Relaxed point defects in Ba2SnHfO6 (P4/mmm)

Each is one defect in a periodic cell, named by the atoms that it adds and removes. Nearby atoms may have rearranged, and its site needn't be the most stable one. Unless it was free, the lattice is the bulk crystal's, which may come from another functional.

Hf in place of one Ba atom (Ba19Hf11O60Sn10, charge +2), loosely relaxed in r2SCAN:
100
Lattice="-4.1606 -8.3212 0 -8.3212 4.1606 0 4.1606 0 -16.5726" pbc="T T T"
Hf -7.056 -2.07 -16.569
O -6.28 -3.81 -14.879
O -6.261 -0.37 -14.923
O 0.049 -6.243 -14.798
Sn -4.196 -4.104 -14.554
O 0.089 -2.112 -14.568
Sn -4.176 -0.062 -14.564
O -4.208 2.088 -14.572
O -4.272 -6.199 -14.515
Sn -8.353 -4.178 -14.503
Sn -0.025 -4.152 -14.494
O -3.992 -2.087 -14.453
Sn -0.023 0.014 -14.503
O 2.068 0.053 -14.52
O -2.064 -4.214 -14.432
O -2.078 0.003 -14.431
O -4.289 -4.175 -12.489
O 0.116 -4.212 -12.477
O -8.261 -4.107 -12.486
Ba -6.219 -2.084 -12.476
O -4.304 0.035 -12.506
O 0.021 -0.011 -12.457
Ba -2.142 -6.23 -12.437
Ba -2.092 -2.079 -12.448
Ba 2.071 -2.044 -12.402
Ba -2.094 2.039 -12.427
O -4.163 -6.244 -10.382
Hf -4.19 -4.161 -10.384
O -2.095 -4.162 -10.428
Hf -0.006 -4.168 -10.351
O -8.345 -2.08 -10.363
O -4.171 -2.076 -10.404
O -0.012 -2.088 -10.376
Hf -4.19 0.003 -10.379
O -2.102 0.01 -10.421
Hf -0.014 -0.006 -10.367
O 2.073 -0.011 -10.383
O -4.179 2.087 -10.392
Hf -8.325 -4.151 -10.344
O -6.258 -4.154 -10.346
O -6.256 -0.003 -10.329
Ba -2.093 -6.237 -8.287
O -8.324 -4.155 -8.276
O -4.181 -4.157 -8.295
O -0.022 -4.162 -8.277
Ba -6.255 -2.082 -8.275
Ba -2.099 -2.085 -8.293
O -4.164 -0.003 -8.292
O -0.031 -0.005 -8.29
Ba -6.253 2.081 -8.283
Ba -2.103 2.084 -8.292
O -4.187 -6.241 -6.214
O -10.419 -4.155 -6.235
Hf -8.347 -4.159 -6.188
Hf -4.167 -4.168 -6.222
O -2.097 -4.159 -6.236
O -8.33 -2.076 -6.166
O -4.174 -2.086 -6.197
O -0.013 -2.075 -6.177
Hf -8.354 0.003 -6.193
O -6.263 0.013 -6.162
Hf -4.171 -0.006 -6.212
O -2.086 -0.014 -6.178
Hf -0.004 0.009 -6.22
O -4.166 2.078 -6.191
O -6.255 -4.164 -6.14
Ba -2.09 -2.047 -4.168
Ba -6.303 -6.232 -4.137
O -8.45 -4.178 -4.085
O -4.045 -4.214 -4.095
Ba -10.38 -2.085 -4.097
Ba -6.25 -2.077 -4.124
O -8.461 0.031 -4.067
O -4.142 -0.012 -4.117
O 0.065 0.053 -4.085
Ba -6.253 2.038 -4.139
O -6.225 -4.216 -2.141
Sn -4.186 -4.155 -2.08
O -8.153 -2.089 -2.122
O -6.239 0.002 -2.14
Sn -4.184 0.012 -2.068
Sn -0.028 -0.019 -2.068
O -2.092 0.052 -2.054
O -4.268 2.12 -2.058
Sn -8.354 -4.107 -2.021
O -4.075 -2.114 -2.003
Sn -8.339 -0.066 -2.008
O -8.368 2.085 -2.002
O -4.108 -6.245 -1.772
O -2.1 -4.527 -1.654
O -10.438 -3.815 -1.694
O -4.139 -8.061 0.001
Ba -6.43 -6.238 0.001
O -4.155 -4.427 0
O -8.133 -4.158 -0.001
Ba -6.268 -2.067 0
Ba -2.097 -2.116 -0.001
O -4.198 -0.003 0.001
O -8.095 0.051 0
Ba -6.229 2.092 -0.003

Sn in place of one O atom (Ba20Hf10O59Sn11, charge +2), loosely relaxed in r2SCAN:
100
Lattice="-4.1606 -8.3212 0 -8.3212 4.1606 0 4.1606 0 -16.5726" pbc="T T T"
O -4.098 0.158 -16.571
Ba -2.219 -6.096 -16.498
O -4.097 -4.128 -16.493
O 0.054 -4.049 -16.502
Ba -2.026 -2.081 -16.526
Ba 2.006 -2.098 -16.531
Ba -1.93 1.92 -16.518
Ba -5.852 -1.691 -16.375
O 2.175 0.044 -14.638
O -4.065 2.187 -14.585
O -4.125 -6.223 -14.5
O 0.056 -6.17 -14.456
O -2.05 -4.127 -14.476
O -4.068 -1.987 -14.456
O 0.059 -2.038 -14.479
O -2.006 0.041 -14.492
Sn 0.078 0.018 -14.488
O -6.165 0.122 -14.466
O -6.168 -4.084 -14.378
Sn -4.122 -4.109 -14.44
Sn 0.028 -4.115 -14.449
Sn -4.06 0.12 -14.44
Sn -8.245 -4.084 -14.332
O 0.093 0.029 -12.453
Ba -2.064 -6.195 -12.393
O -8.353 -4.147 -12.369
O -4.102 -4.141 -12.415
O 0.03 -4.129 -12.421
Ba -2.05 -2.054 -12.416
Ba -6.192 -2.02 -12.376
O -4.118 0.095 -12.424
Ba -6.223 2.093 -12.389
Ba -2.017 2.107 -12.389
O -4.156 -6.234 -10.359
O -6.234 -4.151 -10.37
O -4.15 -2.068 -10.371
O 0.015 -2.073 -10.381
O -6.228 0.009 -10.353
O -2.065 0.008 -10.392
Hf 0.014 0.001 -10.379
Hf -8.316 -4.152 -10.307
Hf -4.157 -4.151 -10.349
O -2.076 -4.155 -10.349
Hf 0.004 -4.154 -10.345
O -8.309 -2.072 -10.341
Hf -4.142 0.015 -10.344
O 2.088 0.012 -10.311
O -4.153 2.091 -10.326
Ba -2.093 -6.249 -8.295
O -8.298 -4.187 -8.262
O -4.198 -4.16 -8.283
O -0.041 -4.155 -8.295
Ba -6.254 -2.089 -8.285
Ba -2.108 -2.113 -8.312
O -0.056 -0.051 -8.328
O -4.143 -0.021 -8.289
Ba -6.251 2.051 -8.302
Ba -2.112 2.064 -8.304
O -4.229 -6.287 -6.302
O -10.441 -4.216 -6.277
O -8.363 -2.13 -6.265
Hf -0.054 -0.051 -6.318
O -6.287 -0.019 -6.303
Hf -8.378 -4.181 -6.217
O -6.288 -4.199 -6.158
Hf -4.222 -4.242 -6.243
O -2.135 -4.227 -6.212
O -4.22 -2.14 -6.202
O -0.067 -2.126 -6.168
Hf -8.349 -0.053 -6.232
O -2.128 -0.065 -6.167
Hf -4.206 -0.04 -6.224
O -4.179 2.048 -6.195
Ba -2.291 -2.3 -4.292
O 0.091 0.125 -4.282
Ba -6.346 -6.209 -4.183
Ba -6.286 -2.157 -4.153
O -8.326 -0.234 -4.183
O -4.411 -0.039 -4.178
Ba -6.237 2.016 -4.223
Ba -2.119 -6.295 -4.118
O -4.187 -4.312 -4.084
O -8.439 -4.169 -4.076
Sn -0.433 -0.399 -2.533
O -2.342 -0.068 -2.474
O -8.389 1.853 -2.481
O -4.224 -2.127 -2.08
Sn -8.334 -0.099 -2.144
Sn -4.294 -0.041 -2.127
Sn -8.331 -4.176 -2.006
O -6.259 -4.232 -2.036
Sn -4.174 -4.183 -2.004
O -2.087 -4.21 -2.035
O -8.295 -2.116 -1.962
O -6.298 -0.02 -2
O -4.221 2.063 -2.041
O -10.388 -4.13 -1.769
O -4.147 -6.237 -1.729
Sn -11.937 -3.651 -0.459
O -4.101 -0.003 -0.026

Sn in place of one O atom (Ba20Hf10O59Sn11, charge +4), loosely relaxed in r2SCAN:
100
Lattice="-4.1606 -8.3212 0 -8.3212 4.1606 0 4.1606 0 -16.5726" pbc="T T T"
O 2.219 -0.068 -14.902
O -4.227 2.229 -14.916
O -4.097 -6.25 -14.53
O -0.013 -6.255 -14.462
O -6.232 -4.175 -14.519
Sn -4.149 -4.141 -14.471
O -2.093 -4.149 -14.49
O -4.173 -2.066 -14.48
O -0.039 -2.098 -14.498
O -6.281 -0.02 -14.492
Sn -4.174 0.009 -14.523
Sn -0.001 -0.013 -14.529
O -2.098 0.073 -14.506
Sn -0.055 -4.189 -14.416
Sn -8.19 -4.054 -14.16
O 0.141 0.003 -12.51
O -4.183 0.16 -12.495
O -4.171 -4.161 -12.444
O -0.018 -4.173 -12.411
Ba -2.085 -2.061 -12.422
Ba 2.039 -2.117 -12.371
Ba -2.009 2.048 -12.362
Ba -2.122 -6.182 -12.336
O -8.415 -4.313 -12.294
Ba -6.162 -1.991 -12.336
O -4.167 -6.23 -10.404
O -2.08 -4.157 -10.353
O -6.24 -4.132 -10.356
O -8.312 -2.076 -10.367
O -4.151 -2.05 -10.414
O 0.011 -2.075 -10.382
O -6.229 0.019 -10.386
O -2.064 0.009 -10.44
Hf 0.028 0 -10.378
Hf -0.001 -4.159 -10.33
Hf -4.169 -4.136 -10.35
Hf -4.14 0.038 -10.345
O 2.087 0.015 -10.31
O -4.135 2.091 -10.264
Hf -8.314 -4.146 -10.241
Ba -6.231 -6.226 -8.29
Ba -2.079 -6.207 -8.285
O -4.162 -4.137 -8.295
Ba -6.225 -2.053 -8.265
Ba -2.081 -2.078 -8.31
O -8.293 -0.019 -8.272
O -4.16 -0.018 -8.289
O -0.013 0.024 -8.348
Ba -6.225 2.075 -8.284
O -8.309 -4.114 -8.232
O 0.018 -2.07 -6.302
O -2.076 0.017 -6.274
Hf 0.008 0.007 -6.337
O -4.15 -6.236 -6.225
O -6.243 -4.157 -6.197
Hf -4.168 -4.156 -6.242
O -10.404 -4.137 -6.215
Hf -8.327 -4.133 -6.195
O -2.07 -4.142 -6.194
O -4.151 -2.072 -6.189
Hf -8.303 0.04 -6.223
Hf -4.13 -0.002 -6.235
O -4.166 2.087 -6.188
O -8.312 -2.048 -6.139
O -6.221 0.01 -6.148
O -0.106 -0.14 -4.283
Ba -6.284 -6.19 -4.239
O -4.173 -4.177 -4.16
Ba -6.238 -2.056 -4.15
Ba -2.126 -2.115 -4.21
Ba -10.328 -1.987 -4.231
Ba -6.166 2.041 -4.214
O -8.339 -4.173 -4.117
O -4.026 0.006 -4.081
O -8.34 0.164 -4.076
Sn 0.128 0.104 -2.416
Sn -4.216 -4.192 -2.155
O -4.175 -6.258 -2.108
O -10.396 -4.177 -2.051
O -2.12 -4.182 -2.079
Sn -8.311 -4.141 -2.096
O -6.254 -4.148 -2.083
O -8.335 -2.066 -2.095
O -4.197 -2.098 -2.079
Sn -4.162 -0.013 -2.055
O -6.258 0.071 -2.069
Sn -8.335 0.008 -2.048
O -4.096 2.069 -2.043
O -1.942 -0.069 -1.674
O -8.387 2.229 -1.657
Ba -6.357 -6.026 0
O -4.269 -4.303 0
O -8.353 -4.134 0.001
Ba -2.568 -2.563 -0.001
Ba -10.343 -2.08 0
Ba -6.316 -2.066 -0.001
Sn -0.616 -0.567 0
O -8.399 -0.068 0
O -4.214 -0.081 -0.004
Ba -6.034 1.986 -0.002

Sn in place of one O atom (Ba20Hf10O59Sn11, charge -2), loosely relaxed in r2SCAN:
100
Lattice="-4.1606 -8.3212 0 -8.3212 4.1606 0 4.1606 0 -16.5726" pbc="T T T"
Ba -2.37 -5.859 -16.57
Sn 3.415 -0.001 -16.57
O 0.001 -2.113 -14.561
O -4.182 -6.214 -14.476
O -2.112 -4.111 -14.475
O -4.135 -2.059 -14.477
O -6.248 -0.062 -14.479
Sn -4.135 -0.015 -14.46
O -2.042 -0.032 -14.52
Sn 0.046 -0.005 -14.487
Sn -0.03 -4.186 -14.433
Sn -4.172 -4.121 -14.439
O -6.163 -4.122 -14.332
O -4.106 1.985 -14.295
Sn -8.244 -4.129 -14.235
O 0.009 -6.163 -14.099
O 2.014 0.011 -14.015
Ba -2.108 -6.214 -12.395
O -4.105 -4.134 -12.375
O -0.013 -4 -12.374
Ba -2.071 -2.067 -12.44
Ba -6.2 -2.047 -12.386
O -4.143 -0.09 -12.371
O -0.156 -0.03 -12.393
Ba -2.055 2.044 -12.433
Ba -6.227 2.055 -12.43
O -8.206 -4.225 -12.287
O -8.321 -2.072 -10.352
Hf 0.001 -0.004 -10.371
O 2.084 0.006 -10.361
O -4.153 -6.239 -10.342
Hf -8.311 -4.16 -10.299
O -6.223 -4.155 -10.277
Hf -4.154 -4.156 -10.335
O -2.071 -4.149 -10.305
Hf 0 -4.147 -10.345
O -4.15 -2.084 -10.285
O 0.013 -2.067 -10.275
O -6.237 -0.01 -10.322
Hf -4.148 -0.002 -10.331
O -2.082 0.002 -10.291
O -4.16 2.072 -10.306
Ba -6.234 -6.242 -8.287
Ba -2.076 -6.226 -8.292
O -8.317 -4.163 -8.274
O -4.129 -4.181 -8.282
Ba -6.23 -2.07 -8.277
Ba -2.081 -2.083 -8.291
O -8.324 -0.018 -8.293
O -4.162 0.01 -8.278
O 0.002 0.034 -8.311
Ba -6.232 2.069 -8.288
O -10.384 -4.158 -6.289
O -6.231 -4.153 -6.281
O -8.308 -2.085 -6.275
O -4.153 -2.071 -6.293
O -0.002 -2.089 -6.284
O -6.243 0.008 -6.284
Hf 0.013 -0.001 -6.283
O -4.157 -6.234 -6.221
Hf -8.314 -4.156 -6.224
Hf -4.16 -4.151 -6.229
O -2.075 -4.17 -6.242
Hf -8.311 -0.003 -6.239
Hf -4.158 -0.003 -6.217
O -2.076 0.004 -6.221
O -4.15 2.082 -6.242
O 0.107 -0.068 -4.292
Ba -6.262 -6.225 -4.179
O -8.259 -4.144 -4.192
O -4.176 -4.009 -4.199
Ba -10.366 -2.05 -4.185
O -8.301 -0.09 -4.201
O -4.31 -0.027 -4.186
Ba -6.227 -2.065 -4.133
Ba -2.07 -2.102 -4.147
Ba -6.212 2.038 -4.144
O -2.147 0.005 -2.552
O -4.151 -6.169 -2.463
Sn 0.079 0.016 -2.344
O -8.263 1.983 -2.287
O -10.322 -4.126 -2.247
Sn -4.192 -4.189 -2.14
O -2.087 -4.222 -2.097
Sn -8.331 -4.123 -2.13
O -6.272 -4.112 -2.096
O -8.297 -2.061 -2.098
Sn -8.296 -0.016 -2.114
O -6.202 -0.035 -2.056
Sn -4.115 -0.007 -2.087
O -4.18 2.105 -2.095
O -4.161 -2.116 -2.017
O -4.275 -4.347 0.001
O -8.464 -4.056 0.001
Ba -2.282 -2.542 -0.002
Ba -10.384 -2.103 -0.001
Ba -6.235 -2.019 0
O -8.319 0 -0.002
O -4.198 0.054 0
Ba -6.271 2.024 0.001

Sn in place of one O atom (Ba20Hf10O59Sn11, charge -4), loosely relaxed in r2SCAN:
100
Lattice="-4.1606 -8.3212 0 -8.3212 4.1606 0 4.1606 0 -16.5726" pbc="T T T"
O 0.016 -2.053 -14.675
O -4.169 2.058 -14.683
O -4.229 -6.235 -14.577
O -6.238 -4.134 -14.552
O -4.113 -2.072 -14.561
Sn -8.313 -4.182 -14.497
O -2.092 -4.162 -14.54
Sn -4.167 -4.149 -14.532
Sn -0.011 -4.132 -14.487
O -6.239 -0.026 -14.537
Sn -4.154 0.004 -14.536
O -2.081 -0.007 -14.538
Sn -0.007 0.001 -14.543
O 2.077 0.031 -14.534
O -0.007 -6.239 -14.376
Ba -2.192 -6.187 -12.581
Ba 2.071 -2.079 -12.619
O -8.265 -4.645 -12.465
O -0.04 -3.712 -12.458
Ba -6.159 -2.09 -12.546
Ba -1.999 2.009 -12.505
O -4.18 -4.155 -12.437
Ba -2.124 -2.027 -12.446
O -0.003 0.001 -12.444
O -4.163 0.059 -12.425
Hf -8.293 -4.564 -10.448
O -6.199 -4.578 -10.387
Hf -4.156 -4.17 -10.361
Hf 0.061 -3.783 -10.395
O -4.411 -2.092 -10.353
O 2.027 -0.477 -10.414
Hf -4.191 -0.045 -10.35
Hf 0.07 0.04 -10.365
O -2.117 0.096 -10.377
O -6.232 0.378 -10.423
O -3.939 -6.235 -10.346
O -2.181 -3.845 -10.347
Sn -8.405 -2.088 -10.346
O -0.38 -1.864 -10.226
O -4.107 1.865 -9.908
Ba -2.121 -2.061 -8.265
Ba -2.056 2.041 -8.26
Ba -2.174 -6.201 -8.164
O -8.284 -4.391 -8.203
O -4.201 -4.162 -8.246
O 0.034 -3.814 -8.22
Ba -6.196 -2.134 -8.185
O -4.2 -0.193 -8.221
O 0.032 0.073 -8.246
Ba -6.208 2.101 -8.208
O -8.33 -2.067 -6.274
Hf -8.32 -4.172 -6.242
Hf -4.171 -4.159 -6.167
O -2.087 -4.168 -6.203
O -10.408 -4.142 -6.169
Hf -8.32 0.028 -6.241
O -6.243 -0.018 -6.153
Hf -4.164 -0.021 -6.187
O -2.083 -0.004 -6.195
Hf -0.008 0.001 -6.18
O -4.21 -6.234 -6.108
O -6.24 -4.146 -6.144
O -4.131 -2.102 -6.081
O -0.009 -2.046 -6.083
O -4.17 2.043 -6.126
O -8.329 -4.143 -4.152
O -8.339 -0.011 -4.157
Ba -6.251 -6.239 -4.111
O -4.143 -4.165 -4.126
Ba -10.393 -2.081 -4.11
Ba -6.257 -2.079 -4.111
Ba -2.08 -2.084 -4.106
O -4.149 -0.026 -4.133
O -0.006 0.02 -4.132
Ba -6.242 2.084 -4.112
O -4.159 -6.238 -2.102
O -10.405 -4.162 -2.085
Sn -8.325 -4.16 -2.096
O -6.243 -4.16 -2.091
Sn -4.164 -4.164 -2.069
O -2.082 -4.15 -2.077
O -8.332 -2.079 -2.106
O -4.172 -2.083 -2.067
Sn -8.323 0 -2.095
O -6.244 0.002 -2.104
Sn -4.163 0.001 -2.085
O -2.083 -0.005 -2.08
Sn -0.002 0.008 -2.075
O -8.318 2.084 -2.086
O -4.158 2.082 -2.115
O -4.167 -8.26 -0.014
Ba -6.239 -6.237 -0.012
O -8.319 -4.156 -0.039
O -4.165 -4.222 -0.007
Ba -10.409 -2.073 -0.012
Ba -6.247 -2.082 -0.017
Ba -2.078 -2.082 -0.036
O -8.318 -0.038 -0.043
O -4.166 0.047 -0.041
Ba -6.243 2.086 -0.029

Sn in place of one O atom (Ba20Hf10O59Sn11, charge +3, atomic moments summing to 0.9 μB), loosely relaxed in r2SCAN:
100
Lattice="-4.1606 -8.3212 0 -8.3212 4.1606 0 4.1606 0 -16.5726" pbc="T T T"
O 2.128 -0.095 -14.901
O -4.248 2.132 -14.906
O -4.098 -6.247 -14.527
O -6.192 -4.178 -14.464
Sn -4.14 -4.14 -14.465
O -2.095 -4.146 -14.488
O -0.053 -2.106 -14.495
O -6.287 -0.036 -14.489
Sn -4.174 0.011 -14.525
Sn 0.001 -0.017 -14.533
O -2.093 0.068 -14.474
O -0.032 -6.219 -14.391
Sn -0.055 -4.182 -14.412
O -4.167 -2.065 -14.449
Sn -8.185 -4.047 -14.19
O 0.13 0.003 -12.497
O -4.188 0.147 -12.479
O -4.14 -4.164 -12.428
O -0.02 -4.137 -12.398
Ba -2.084 -2.053 -12.428
Ba 2.048 -2.108 -12.395
Ba -2.009 2.051 -12.381
Ba -2.116 -6.186 -12.349
O -8.4 -4.3 -12.31
Ba -6.164 -1.993 -12.349
O -4.165 -6.228 -10.394
O -6.236 -4.13 -10.357
Hf -4.162 -4.134 -10.351
O -8.309 -2.071 -10.37
O 0.017 -2.067 -10.365
O -4.149 -2.049 -10.402
O -6.227 0.024 -10.378
Hf -4.14 0.041 -10.35
O -2.062 0.012 -10.43
Hf 0.03 0.004 -10.379
O -2.075 -4.156 -10.339
Hf 0.003 -4.151 -10.33
Hf -8.31 -4.143 -10.253
O 2.091 0.02 -10.315
O -4.133 2.096 -10.271
Ba -6.228 -6.223 -8.292
Ba -2.073 -6.204 -8.284
O -4.157 -4.137 -8.295
Ba -2.077 -2.072 -8.307
Ba -6.223 -2.049 -8.268
O -8.289 -0.014 -8.27
O -4.155 -0.009 -8.289
O -0.007 0.032 -8.341
Ba -6.222 2.081 -8.285
O -8.307 -4.111 -8.241
O 0.02 -2.064 -6.299
O -2.071 0.023 -6.268
Hf 0.012 0.012 -6.326
O -4.145 -6.231 -6.219
O -6.237 -4.155 -6.213
O -10.398 -4.133 -6.218
Hf -8.32 -4.131 -6.199
Hf -4.163 -4.147 -6.239
O -2.067 -4.136 -6.201
O -4.145 -2.064 -6.204
O -8.31 -2.046 -6.15
Hf -8.302 0.043 -6.218
O -6.219 0.014 -6.154
Hf -4.129 0.004 -6.23
O -4.165 2.091 -6.199
O -0.085 -0.129 -4.268
Ba -6.279 -6.191 -4.226
O -4.174 -4.141 -4.173
Ba -2.117 -2.104 -4.184
Ba -10.327 -1.987 -4.219
Ba -6.166 2.046 -4.195
O -8.309 -4.175 -4.135
Ba -6.238 -2.049 -4.145
O -4.036 0.006 -4.093
O -8.345 0.153 -4.089
Sn 0.135 0.116 -2.388
O -4.194 -6.218 -2.179
Sn -4.216 -4.182 -2.159
O -10.355 -4.179 -2.106
O -2.126 -4.196 -2.082
Sn -8.303 -4.139 -2.102
O -6.256 -4.144 -2.085
O -8.33 -2.066 -2.125
O -4.213 -2.105 -2.081
Sn -4.161 -0.015 -2.052
O -6.254 0.069 -2.1
Sn -8.335 0.01 -2.045
O -4.097 2.074 -2.046
O -2.036 -0.096 -1.68
O -8.41 2.132 -1.66
Ba -6.36 -6.035 -0.001
O -4.27 -4.31 0.001
O -8.349 -4.129 0.001
Ba -2.555 -2.55 0
Ba -10.345 -2.084 0.001
Ba -6.314 -2.071 0
Sn -0.595 -0.558 -0.006
O -8.387 -0.168 0.001
O -4.307 -0.081 -0.004
Ba -6.042 1.985 -0.001

Sn in place of one O atom (Ba20Hf10O59Sn11, charge +1, atomic moments summing to 0.8 μB), loosely relaxed in r2SCAN:
100
Lattice="-4.1606 -8.3212 0 -8.3212 4.1606 0 4.1606 0 -16.5726" pbc="T T T"
Ba -2.21 -6.126 -16.512
O -4.14 -4.137 -16.516
O 0.07 -4.06 -16.509
Ba -2.032 -2.091 -16.542
Ba 2.001 -2.054 -16.518
Ba -1.923 1.931 -16.523
Ba -5.825 -1.568 -16.32
O -4.145 -6.216 -14.495
Sn -4.134 -4.11 -14.452
O -2.068 -4.129 -14.501
O -4.05 -1.976 -14.451
O 0.028 -2.047 -14.482
O -2.011 0.037 -14.482
Sn 0.039 0.019 -14.47
O 2.085 0.032 -14.548
O -4.062 2.139 -14.482
O 0.047 -6.143 -14.425
Sn -8.279 -4.096 -14.368
Sn 0.012 -4.108 -14.447
Sn -4.049 0.12 -14.407
O -6.168 0.155 -14.42
O -6.16 -4.078 -14.327
Ba -2.07 -6.202 -12.409
O -8.354 -4.134 -12.378
O -4.083 -4.134 -12.41
O 0.005 -4.11 -12.411
Ba -2.058 -2.062 -12.406
Ba -6.212 -2.033 -12.383
O -4.111 0.049 -12.392
O 0.035 0.021 -12.426
Ba -6.23 2.104 -12.39
Ba -2.029 2.122 -12.39
O -6.237 -4.153 -10.371
Hf -4.156 -4.155 -10.352
O 0.008 -2.073 -10.356
Hf 0.004 0.002 -10.37
O -4.16 -6.236 -10.348
Hf -8.322 -4.153 -10.322
O -2.078 -4.159 -10.33
Hf 0.002 -4.152 -10.345
O -8.312 -2.072 -10.341
O -4.156 -2.074 -10.346
O -6.235 0.006 -10.345
Hf -4.149 0.009 -10.338
O -2.073 0.003 -10.348
O 2.082 0.014 -10.321
O -4.159 2.089 -10.332
Ba -2.089 -6.253 -8.293
O -8.309 -4.195 -8.274
O -4.193 -4.167 -8.286
O -0.033 -4.16 -8.291
Ba -6.255 -2.094 -8.285
Ba -2.107 -2.114 -8.305
O -4.164 -0.014 -8.284
O -0.033 -0.045 -8.318
Ba -6.253 2.051 -8.299
Ba -2.11 2.064 -8.3
O -4.212 -6.286 -6.298
O -8.354 -2.134 -6.292
Hf -0.048 -0.052 -6.307
O -6.282 -0.026 -6.284
O -10.435 -4.216 -6.247
Hf -8.361 -4.183 -6.22
O -6.277 -4.208 -6.19
Hf -4.213 -4.24 -6.241
O -2.128 -4.218 -6.222
O -4.219 -2.136 -6.216
O -0.054 -2.129 -6.173
Hf -8.347 -0.058 -6.224
O -2.125 -0.065 -6.209
Hf -4.202 -0.038 -6.224
O -4.179 2.046 -6.207
Ba -2.279 -2.273 -4.283
O 0.003 0.122 -4.28
Ba -6.319 -6.23 -4.161
Ba -6.279 -2.156 -4.157
O -8.338 -0.271 -4.19
O -4.344 -0.041 -4.175
Ba -6.218 2.028 -4.207
Ba -2.13 -6.313 -4.109
O -4.186 -4.279 -4.107
O -8.358 -4.162 -4.117
O -8.42 1.845 -2.569
Sn -0.382 -0.394 -2.482
O -2.311 -0.112 -2.353
Sn -8.333 -0.09 -2.152
O -4.239 -2.129 -2.079
O -6.292 -0.002 -2.056
Sn -4.28 -0.044 -2.119
O -4.147 2.042 -2.052
O -10.358 -4.29 -2.03
Sn -8.323 -4.183 -2.036
O -6.264 -4.196 -2.027
Sn -4.177 -4.183 -2.017
O -2.09 -4.202 -2.038
O -8.317 -2.11 -1.954
O -4.232 -6.229 -1.844
Sn -11.802 -3.609 -0.473
O -4.142 -0.009 -0.021
O -8.209 0.232 -0.018

Sn in place of one O atom (Ba20Hf10O59Sn11, charge -1, atomic moments summing to 0.6 μB), loosely relaxed in r2SCAN:
100
Lattice="-4.1606 -8.3212 0 -8.3212 4.1606 0 4.1606 0 -16.5726" pbc="T T T"
Ba -2.347 -5.857 -16.57
O -0.006 -2.117 -14.551
O -4.18 -6.213 -14.495
O -2.11 -4.109 -14.478
O -4.143 -2.055 -14.488
O -6.253 -0.054 -14.481
Sn -4.138 -0.011 -14.467
O -2.047 -0.025 -14.531
Sn 0.038 -0.005 -14.491
Sn -0.032 -4.18 -14.436
O -6.158 -4.113 -14.366
Sn -4.164 -4.119 -14.441
O -4.106 1.993 -14.318
O 0.001 -6.172 -14.221
Sn -8.231 -4.142 -14.238
O 2.009 0.002 -14.055
Ba -2.096 -6.227 -12.403
O -4.109 -4.139 -12.387
O -0.015 -4.045 -12.387
Ba -2.073 -2.066 -12.428
Ba -6.21 -2.041 -12.387
O -4.142 -0.077 -12.392
O -0.151 -0.023 -12.406
Ba -2.055 2.045 -12.421
Ba -6.229 2.06 -12.429
O -8.208 -4.199 -12.298
O -4.151 -6.24 -10.355
Hf 0.002 -0.005 -10.371
O 2.084 0.004 -10.37
Hf -8.31 -4.159 -10.295
O -6.224 -4.159 -10.288
Hf -4.156 -4.156 -10.336
O -2.072 -4.151 -10.316
Hf -0.001 -4.152 -10.341
O -8.321 -2.074 -10.348
O -4.154 -2.082 -10.307
O 0.013 -2.073 -10.304
O -6.236 -0.007 -10.337
Hf -4.148 0.001 -10.335
O -2.082 0.003 -10.306
O -4.161 2.074 -10.319
Ba -6.235 -6.242 -8.288
Ba -2.073 -6.228 -8.29
O -8.316 -4.164 -8.273
O -4.129 -4.175 -8.282
Ba -6.232 -2.071 -8.278
Ba -2.08 -2.082 -8.293
O -8.323 -0.013 -8.289
O -4.162 0.007 -8.279
O 0.001 0.024 -8.313
Ba -6.235 2.069 -8.285
O -10.385 -4.159 -6.277
O -6.232 -4.154 -6.267
O -8.313 -2.084 -6.253
O -4.151 -2.074 -6.27
O -0.002 -2.088 -6.266
O -6.243 0.006 -6.272
Hf 0.014 -0.002 -6.287
O -4.158 -6.236 -6.224
Hf -8.315 -4.156 -6.223
Hf -4.162 -4.154 -6.231
O -2.075 -4.17 -6.23
Hf -8.312 -0.001 -6.234
Hf -4.159 -0.003 -6.217
O -2.076 0.002 -6.212
O -4.149 2.081 -6.228
O 0.105 -0.044 -4.28
Ba -6.26 -6.234 -4.171
Ba -2.049 -6.199 -4.182
O -8.266 -4.145 -4.18
O -4.179 -4.05 -4.186
O -8.298 -0.075 -4.18
O -4.306 -0.023 -4.175
Ba -6.208 2.037 -4.158
Ba -6.228 -2.063 -4.144
Ba -2.073 -2.102 -4.148
O -2.152 -0.005 -2.515
O -4.16 -6.176 -2.352
Sn 0.091 0.01 -2.338
O -8.262 1.991 -2.257
O -10.317 -4.116 -2.212
Sn -4.193 -4.182 -2.139
O -2.092 -4.215 -2.094
Sn -8.323 -4.122 -2.128
O -6.269 -4.111 -2.092
O -8.303 -2.057 -2.085
Sn -8.3 -0.014 -2.107
Sn -4.123 -0.007 -2.086
O -4.179 2.105 -2.074
O -4.167 -2.118 -2.024
O -6.207 -0.028 -2.043
O -4.262 -4.318 0
O -8.437 -4.063 0
Ba -2.293 -2.535 -0.002
Ba -10.377 -2.1 -0.001
Ba -6.243 -2.021 0
O -8.336 0.001 -0.001
O -4.192 0.027 -0.001
Sn -0.769 -0.026 -0.002
Ba -6.228 2.033 0.001
